Computed properties of V2ZnO (Cmcm)

This crystal was derived from Ti2ZnO (Cmcm; itself a constructed crystal) by replacing Ti by V.

The geometry is from r2SCAN (our DFT code, 500 eV cutoff) under symmetry constraints. Single-point runs followed with N12 (VASP). Values from the hybrid HSE06 (our DFT code) follow a separate relaxation.

Computing times, on virtual CPUs of a shared Intel Xeon server
Method | k-points | One run
r2SCAN (our DFT code) | 13×9×13 | 2 min on 2 CPUs
r2SCAN (VASP) | 13×9×13 | not given
N12 (VASP) | 13×9×13 | not given
r2SCAN (our DFT code, second run) | 13×9×13 | 3 min on 1 CPU
HSE06 (our DFT code) | 11×7×11 | 1.8 min on 8 CPUs
PBEsol+DMFT (w2dynamics) | 14×8×14 | not given
One run is the wall time to compute the 8-atom cell from scratch, at fixed geometry with those k-points, plus any analysis of its bands, orbitals and charges, which differs between methods. DMFT's k-points and times are for primitive cells, which can have fewer atoms, and one run covers its bands and all the iterations of its loop.

HSE06 tends to make a metal's bands too wide and its moments too large, so a GGA is often nearer to measurement. N12 is a nonseparable gradient functional of the Minnesota family, fitted to molecules and solids. The density of states is a broadened average over interpolated bands, and can be 20% or more from the value at the Fermi level itself.

The crystal is orthorhombic (Cmcm). Its primitive cell in POSCAR format:
V2ZnO
1.0
2.6227 0 0
0 0 4.0568
1.3113 -8.328 0
O V Zn
2 4 2
Direct
0.7099 0.75 0.5802
0.2901 0.25 0.4198
0.1152 0.75 0.7695
0.8848 0.25 0.2305
0.3095 0.75 0.381
0.6905 0.25 0.619
0.4616 0.75 0.0769
0.5384 0.25 0.9231

Formation energy (eV/atom): r2SCAN gives −1.057, HSE06 gives −0.993
Volume per atom (Å³): r2SCAN gives 11.08, HSE06 gives 11.02
Density of states at E_F (states/eV per atom): r2SCAN gives 0.53, HSE06 gives 0.34, N12 gives 0.62

It has no band gap in r2SCAN, and the states at the Fermi level are mainly V d. It has none in HSE06 either. The machine-learned potential SevenNet-l3i5 has no result, as it relaxes the crystal to another structure. Dynamical mean-field theory (PBEsol+DMFT in w2dynamics; U = 5.8 eV and J = 0.64 eV on V d; a static U of 8 eV on O p) describes the paramagnet at 600 K. Such results depend on U and J, and some true Mott insulators stay metals. The paramagnet is a Fermi liquid. It has a mass enhancement of 1.5 and no large unscreened d moment.